Relaxed structures: amorphous Fe57B22P21

A learned potential made each cell by melting and quenching, and DFT then relaxed it at 0 K.

A cell of the glass, with its volume free (B21Fe56P21), relaxed in r2SCAN:
98
Lattice="10.1819 0 0 0 10.1819 0 0 0 10.1819" pbc="T T T"
B 2.055 0.438 0.083
B 7.146 6.435 0.077
B 9.727 7.937 0.135
Fe 5.385 5.512 0.248
B 5.761 0.024 0.323
Fe 3.981 1.29 0.39
Fe 2.15 3.107 0.519
Fe 9.039 5.884 0.473
Fe 6.048 8.072 0.544
Fe 1.378 8.706 0.523
B 8.088 7.825 0.738
Fe 6.031 2.7 0.818
B 7.227 4.808 0.858
P 9.156 1.906 1.235
Fe 9.204 9.811 1.166
Fe 1.015 1.064 1.649
P 7.101 9.639 1.609
Fe 3.33 5.611 2.019
P 4.962 7.039 1.996
Fe 0.679 5.061 2.078
P 1.866 7.248 2.232
Fe 9.731 7.536 2.237
Fe 3.946 2.727 2.276
Fe 7.32 6.585 2.341
P 1.552 2.96 2.667
Fe 8.49 3.91 2.71
Fe 5.863 4.652 2.691
P 6.52 2.606 3.003
P 0.06 9.729 3.062
Fe 5.877 0.499 3.223
Fe 8.415 1.338 3.244
B 9.027 5.862 3.573
B 0.493 6.406 3.717
Fe 8.083 9.102 3.66
P 3.938 4.531 3.825
B 7.337 5.31 3.944
Fe 1.604 0.729 4.112
P 3.818 0.885 4.147
Fe 5.114 6.608 4.179
Fe 1.185 8.296 4.342
Fe 0.489 4.381 4.449
Fe 2.429 6.069 4.375
B 9.274 2.813 4.547
P 5.988 8.682 4.54
Fe 4.974 2.763 4.58
Fe 2.602 2.908 4.572
B 7.384 0.456 4.945
B 0.665 2.343 5.044
Fe 7.614 7.056 5.04
Fe 7.384 2.509 5.157
Fe 9.502 0.621 5.291
Fe 8.595 4.761 5.525
Fe 5.972 4.839 5.607
Fe 5.421 0.478 5.702
Fe 0.195 6.58 5.809
B 1.517 3.556 6.128
P 3.897 5.91 6.133
P 1.439 9.714 6.119
P 9.501 8.504 6.193
Fe 7.443 9.113 6.316
B 0.43 4.789 6.618
Fe 2.41 7.652 6.598
P 5.615 2.68 6.675
Fe 9.619 2.843 6.743
Fe 5.584 7.366 6.724
Fe 1.584 1.64 6.783
Fe 3.554 3.601 6.785
P 4.165 9.274 6.898
Fe 7.33 1.179 7.208
P 7.392 5.952 7.16
Fe 7.378 3.783 7.56
B 1.249 6.082 7.637
Fe 9.675 0.243 7.691
Fe 4.308 1.169 7.757
Fe 1.592 4.048 8.208
Fe 9.378 5.302 8.221
Fe 3.425 5.935 8.296
Fe 0.144 7.82 8.307
B 7.823 9.569 8.26
Fe 2.207 9.906 8.307
B 8.609 2.247 8.406
Fe 5.825 9.433 8.484
Fe 7.813 7.58 8.712
P 2.562 2.01 8.755
P 5.232 7.204 8.927
P 2.354 7.755 8.901
B 6.89 2.526 9.022
Fe 4.644 3.339 9.107
B 5.739 1.271 9.308
Fe 0.313 1.791 9.399
B 9.09 9.246 9.374
B 6.577 4.207 9.468
Fe 7.81 0.835 9.719
Fe 8.4 3.393 10.081
P 0.213 4.151 10.054
Fe 1.314 6.158 10.077
Fe 3.84 9.137 10.074
P 3.325 4.869 10.172

A cell of the glass, with its volume free (B23Fe58P21), relaxed in r2SCAN:
102
Lattice="10.2312 0 0 0 10.2312 0 0 0 10.2312" pbc="T T T"
B 5.147 6.044 0.017
Fe 3.72 2.748 0.195
P 8.078 4.109 0.176
Fe 9.658 7.646 0.158
Fe 1.025 2.131 0.327
B 1.185 6.408 0.261
B 7.608 8.229 0.301
B 9.45 1.356 0.408
Fe 7.158 6.293 0.445
B 3.912 4.889 0.508
Fe 7.042 1.855 0.684
P 5.027 0.248 0.829
Fe 5.454 8.101 1.01
P 1.949 0.232 1.111
Fe 8.562 9.945 1.121
Fe 1.637 8.173 1.477
P 5.422 3.206 1.94
P 1.769 3.506 1.859
B 3.566 7.602 1.921
B 10.098 8.924 1.928
Fe 2.446 5.744 1.962
P 0.184 6.465 2.004
B 9.673 1.34 2.137
Fe 7.195 4.338 2.097
Fe 4.831 5.773 2.066
Fe 9.655 3.528 2.325
Fe 8.318 7.911 2.449
Fe 3.519 9.585 2.526
Fe 5.454 1.215 2.77
P 6.804 6.378 2.845
Fe 1.522 1.412 2.868
P 7.221 10.114 2.896
Fe 3.574 3.307 3.014
Fe 7.951 2.062 3.271
Fe 8.977 5.788 3.537
P 1.351 9.297 3.478
Fe 9.445 10.021 3.563
B 9.918 1.907 3.849
P 3.488 1.319 3.932
Fe 1.292 4.861 3.862
Fe 2.621 7.337 4.026
P 3.634 5.19 4.061
P 4.575 8.471 4.117
P 7.361 4.182 4.211
Fe 5.351 6.537 4.566
P 6.229 1.992 4.732
B 0.904 2.887 4.661
P 9.033 7.754 4.667
Fe 9.368 3.787 5.014
Fe 7.408 9.227 4.963
Fe 4.967 0.083 5.06
Fe 1.19 0.915 5.164
Fe 5.322 4.086 5.26
Fe 2.797 3.1 5.537
Fe 0.505 8.853 5.498
Fe 8.643 1.293 5.58
Fe 0.266 6.197 5.714
B 1.036 4.236 5.845
B 3.176 1.071 5.916
B 6.761 0.672 6.132
Fe 7.807 5.424 6.14
Fe 2.848 5.445 6.208
P 6.561 7.659 6.276
Fe 4.11 8.082 6.375
P 1.967 7.59 6.507
Fe 4.976 1.975 6.698
Fe 0.419 2.55 6.815
B 4.056 10.195 6.832
Fe 5.289 5.922 6.917
P 0.06 0.29 7.002
P 8.421 3.144 6.982
B 4.24 3.885 7.012
Fe 5.933 9.521 7.31
Fe 8.238 9.929 7.525
Fe 2.186 0.073 7.638
Fe 6.353 3.976 7.666
P 9.346 6.189 7.709
B 3.407 6.812 7.895
Fe 0.006 8.328 7.922
Fe 2.753 2.649 8.047
Fe 6.933 1.675 8.119
B 4.01 9.157 8.165
Fe 1.391 6.314 8.328
Fe 7.596 7.404 8.415
B 4.874 2.908 8.608
P 0.712 3.53 8.727
Fe 4.009 5.001 8.684
B 6.172 5.727 8.846
Fe 5.149 7.585 8.842
Fe 4.468 0.87 8.92
Fe 9.013 2.648 9.122
B 8.598 9.129 9.37
B 8.268 0.702 9.528
B 2.39 0.982 9.484
B 1.459 8.006 9.605
Fe 6.554 9.754 9.61
Fe 9.803 5.251 9.698
Fe 0.504 9.88 9.735
Fe 3.264 9.248 10.032
Fe 5.833 4.046 10.123
Fe 2.029 4.539 10.097
Fe 3.208 6.86 10.149

A cell of the glass, with its volume free (B21Fe56P21), relaxed in r2SCAN:
98
Lattice="10.1014 0 0 0 10.1014 0 0 0 10.1014" pbc="T T T"
B 7.346 0.016 0.014
B 5.68 0.412 0.035
B 5.476 3.423 0.072
B 6.632 7.273 0.143
Fe 2.713 8.216 0.149
Fe 0.275 5.36 0.676
B 1.041 7.271 0.875
B 8.085 2.042 1.026
P 1.649 3.733 0.992
B 3.296 2.287 1.076
Fe 3.631 0.208 1.313
Fe 6.063 8.922 1.331
Fe 7.142 3.819 1.511
Fe 2.557 5.882 1.454
Fe 0.807 9.486 1.467
Fe 5.5 1.995 1.689
Fe 4.565 7.099 1.703
Fe 9.257 7.596 1.74
Fe 9.629 3.16 1.757
P 8.324 9.727 1.753
P 5.113 4.931 1.901
P 8.666 5.344 2.099
Fe 1.55 1.886 2.265
P 2.705 8.243 2.422
B 0.922 6.597 2.511
Fe 3.411 3.797 2.562
B 3.535 1.781 2.75
Fe 8.22 1.615 3.11
P 5.226 0.371 3.158
Fe 1.072 4.498 3.275
B 6.629 2.966 3.406
P 6.076 7.047 3.444
Fe 7.056 9.16 3.504
P 0.353 0.591 3.644
Fe 2.749 0.104 3.729
B 0.032 2.604 3.675
Fe 4.509 8.494 3.704
Fe 9.58 6.455 3.885
Fe 8.474 3.932 4.009
Fe 2.556 6.486 4.013
Fe 0.91 8.383 3.962
Fe 5.964 4.772 4.128
Fe 4.797 2.418 4.198
Fe 2.192 2.391 4.531
P 3.717 4.429 4.654
P 8.197 7.865 4.861
P 7.465 0.549 5.035
P 0.031 4.921 5.27
Fe 5.235 0.233 5.426
Fe 4.853 6.601 5.443
Fe 9.314 1.786 5.555
Fe 6.72 2.708 5.611
Fe 1.159 0.201 5.724
Fe 3.239 8.668 5.735
B 3.192 0.681 5.806
Fe 8.081 5.799 5.91
Fe 2.067 4.586 6.026
P 0.03 8.471 6.216
P 6.176 4.925 6.449
Fe 3.74 2.523 6.476
P 2.443 6.726 6.499
P 1.117 2.627 6.61
P 5.774 8.385 6.68
Fe 0.237 6.421 7.012
Fe 9.387 4.018 7.135
Fe 8.106 8.122 7.101
Fe 7.312 0.458 7.203
P 5.586 1.706 7.513
Fe 4.243 9.932 7.589
Fe 2.153 1.025 7.715
Fe 9.813 0.017 7.76
P 3.439 4.8 7.823
Fe 1.844 8.558 7.774
P 8.718 1.93 7.924
Fe 4.151 7.078 7.944
B 8.515 6.286 7.96
Fe 5.341 3.779 8.103
Fe 1.346 3.854 8.632
B 9.855 5.441 8.816
B 8.251 9.301 8.792
Fe 6.241 8.81 8.866
Fe 1.844 6.29 9.016
B 7.836 7.558 9.02
P 7.106 4.243 9.186
Fe 9.972 7.91 9.33
B 1.111 9.805 9.317
B 2.862 10.052 9.288
Fe 4.228 1.702 9.411
Fe 6.873 2.004 9.524
Fe 9.13 3.436 9.53
B 4.422 9.397 9.633
B 3.736 6.334 9.91
B 4.933 7.607 9.853
Fe 9.33 0.708 10.03
Fe 1.565 1.672 9.973
Fe 3.528 4.058 10.018
Fe 5.582 5.573 10.038
Fe 8.138 5.914 9.974
